Relaxed structures from a DFT study of SiHCl2 adsorbed on Si-terminated NiSi2(111)

They can include metastable forms and reference structures, such as a clean host or a free molecule. Learned potentials proposed many of the starting structures, and made any amorphous part.

A slab (Cl2HNi36Si73), relaxed in rev-vdW-DF2 with the first 54 atoms held:
112
Lattice="11.5344 0 0 -5.7672 9.9891 0 0 0 27.5" pbc="T T F"
Si 0 2.22 6
Si 3.845 2.22 6
Si 7.69 2.22 6
Si -1.922 5.55 6
Si 1.922 5.55 6
Si 5.767 5.55 6
Si -3.845 8.879 6
Si 0 8.879 6
Si 3.845 8.879 6
Ni 1.922 1.11 6.785
Ni 5.767 1.11 6.785
Ni 9.612 1.11 6.785
Ni 0 4.44 6.785
Ni 3.845 4.44 6.785
Ni 7.69 4.44 6.785
Ni -1.922 7.769 6.785
Ni 1.922 7.769 6.785
Ni 5.767 7.769 6.785
Si 0 0 7.57
Si 3.845 0 7.57
Si 7.69 0 7.57
Si -1.922 3.33 7.57
Si 1.922 3.33 7.57
Si 5.767 3.33 7.57
Si -3.845 6.659 7.57
Si 0 6.659 7.57
Si 3.845 6.659 7.57
Si 1.922 1.11 9.139
Si 5.767 1.11 9.139
Si 9.612 1.11 9.139
Si 0 4.44 9.139
Si 3.845 4.44 9.139
Si 7.69 4.44 9.139
Si -1.922 7.769 9.139
Si 1.922 7.769 9.139
Si 5.767 7.769 9.139
Ni 0 0 9.924
Ni 3.845 0 9.924
Ni 7.69 0 9.924
Ni -1.922 3.33 9.924
Ni 1.922 3.33 9.924
Ni 5.767 3.33 9.924
Ni -3.845 6.659 9.924
Ni 0 6.659 9.924
Ni 3.845 6.659 9.924
Si 0 2.22 10.709
Si 3.845 2.22 10.709
Si 7.69 2.22 10.709
Si -1.922 5.55 10.709
Si 1.922 5.55 10.709
Si 5.767 5.55 10.709
Si -3.845 8.879 10.709
Si 0 8.879 10.709
Si 3.845 8.879 10.709
Si -1.891 3.31 12.273
Si 1.955 3.311 12.263
Si 5.801 3.31 12.273
Si -3.812 6.639 12.276
Si 0.032 6.642 12.274
Si 3.877 6.641 12.274
Si -5.736 9.97 12.273
Si -1.889 9.969 12.273
Si 1.955 9.969 12.277
Ni 0.041 2.204 13.057
Ni 3.874 2.203 13.056
Ni 7.724 2.198 13.069
Ni -1.884 5.526 13.061
Ni 1.957 5.522 13.056
Ni 5.798 5.526 13.062
Ni -3.81 8.863 13.059
Ni 0.035 8.859 13.069
Ni 3.88 8.859 13.069
Si 5.797 1.092 13.834
Si 9.656 1.092 13.836
Si 1.96 7.74 13.835
Si 1.959 1.089 13.855
Si 0.038 4.418 13.857
Si 3.88 4.418 13.857
Si 7.727 4.422 13.855
Si -1.89 7.745 13.853
Si 5.809 7.745 13.852
Si 0.054 2.19 15.435
Si 3.896 2.19 15.435
Si -1.865 5.514 15.447
Si 1.976 5.516 15.435
Si 5.818 5.514 15.447
Si -3.791 8.852 15.443
Si 7.744 2.197 15.461
Si 0.044 8.841 15.463
Si 3.909 8.841 15.461
Ni 5.808 1.086 16.122
Ni 9.678 1.085 16.124
Ni 1.977 7.722 16.122
Ni 1.976 1.081 16.164
Ni 0.056 4.407 16.166
Ni 3.897 4.407 16.167
Ni 7.744 4.415 16.165
Ni -1.877 7.732 16.161
Ni 5.83 7.732 16.159
Si -1.869 3.286 16.898
Si 1.975 3.299 16.869
Si 5.818 3.286 16.899
Si -3.792 6.628 16.881
Si 0.062 6.635 16.9
Si 3.888 6.634 16.899
Si -5.722 9.962 16.895
Si -1.863 9.963 16.896
Si 1.976 9.952 16.857
Si 7.73 0.033 19.197
H 7.724 1.42 19.742
Cl 0.288 9.047 19.935
Cl 3.641 9.059 19.943

A slab (Cl2HNi36Si73), relaxed in rev-vdW-DF2 with the first 54 atoms held:
112
Lattice="11.5344 0 0 -5.7672 9.9891 0 0 0 27.5" pbc="T T F"
Si 0 2.22 6
Si 3.845 2.22 6
Si 7.69 2.22 6
Si -1.922 5.55 6
Si 1.922 5.55 6
Si 5.767 5.55 6
Si -3.845 8.879 6
Si 0 8.879 6
Si 3.845 8.879 6
Ni 1.922 1.11 6.785
Ni 5.767 1.11 6.785
Ni 9.612 1.11 6.785
Ni 0 4.44 6.785
Ni 3.845 4.44 6.785
Ni 7.69 4.44 6.785
Ni -1.922 7.769 6.785
Ni 1.922 7.769 6.785
Ni 5.767 7.769 6.785
Si 0 0 7.57
Si 3.845 0 7.57
Si 7.69 0 7.57
Si -1.922 3.33 7.57
Si 1.922 3.33 7.57
Si 5.767 3.33 7.57
Si -3.845 6.659 7.57
Si 0 6.659 7.57
Si 3.845 6.659 7.57
Si 1.922 1.11 9.139
Si 5.767 1.11 9.139
Si 9.612 1.11 9.139
Si 0 4.44 9.139
Si 3.845 4.44 9.139
Si 7.69 4.44 9.139
Si -1.922 7.769 9.139
Si 1.922 7.769 9.139
Si 5.767 7.769 9.139
Ni 0 0 9.924
Ni 3.845 0 9.924
Ni 7.69 0 9.924
Ni -1.922 3.33 9.924
Ni 1.922 3.33 9.924
Ni 5.767 3.33 9.924
Ni -3.845 6.659 9.924
Ni 0 6.659 9.924
Ni 3.845 6.659 9.924
Si 0 2.22 10.709
Si 3.845 2.22 10.709
Si 7.69 2.22 10.709
Si -1.922 5.55 10.709
Si 1.922 5.55 10.709
Si 5.767 5.55 10.709
Si -3.845 8.879 10.709
Si 0 8.879 10.709
Si 3.845 8.879 10.709
Si -1.89 3.309 12.274
Si 1.956 3.309 12.273
Si 5.801 3.31 12.277
Si -3.813 6.639 12.274
Si 0.033 6.639 12.263
Si 3.879 6.639 12.274
Si -5.733 9.97 12.276
Si -1.889 9.971 12.273
Si 1.955 9.971 12.273
Ni 0.036 2.204 13.062
Ni 3.881 2.199 13.068
Ni 7.725 2.199 13.069
Ni -1.881 5.532 13.056
Ni 1.952 5.531 13.056
Ni 5.803 5.528 13.069
Ni 0.034 8.85 13.056
Ni -3.805 8.857 13.061
Ni 3.876 8.856 13.059
Si 5.805 1.079 13.835
Si 3.876 4.421 13.834
Si 7.734 4.421 13.835
Si 1.956 1.085 13.855
Si 9.655 1.084 13.852
Si 0.037 4.419 13.857
Si -1.884 7.746 13.857
Si 1.959 7.746 13.855
Si 5.805 7.753 13.853
Si 0.057 2.192 15.447
Si -1.866 5.518 15.435
Si 1.974 5.518 15.435
Si -3.785 8.845 15.447
Si 0.054 8.845 15.435
Si 3.896 8.844 15.443
Si 3.892 2.182 15.46
Si 7.755 2.181 15.461
Si 5.823 5.529 15.463
Ni 5.823 1.062 16.123
Ni 3.887 4.415 16.122
Ni 7.758 4.414 16.123
Ni 1.972 1.073 16.165
Ni 9.676 1.072 16.159
Ni 0.054 4.409 16.167
Ni -1.866 7.735 16.166
Ni 1.975 7.735 16.164
Ni 5.823 7.747 16.162
Si -1.878 3.302 16.899
Si 1.986 3.305 16.899
Si 5.826 3.299 16.857
Si -3.792 6.615 16.901
Si 0.054 6.627 16.869
Si 3.898 6.618 16.896
Si -5.713 9.957 16.881
Si -1.857 9.962 16.898
Si 1.969 9.961 16.894
Si 5.753 3.263 19.196
H 4.548 2.568 19.733
Cl 7.425 2.291 19.943
Cl 5.752 5.197 19.945
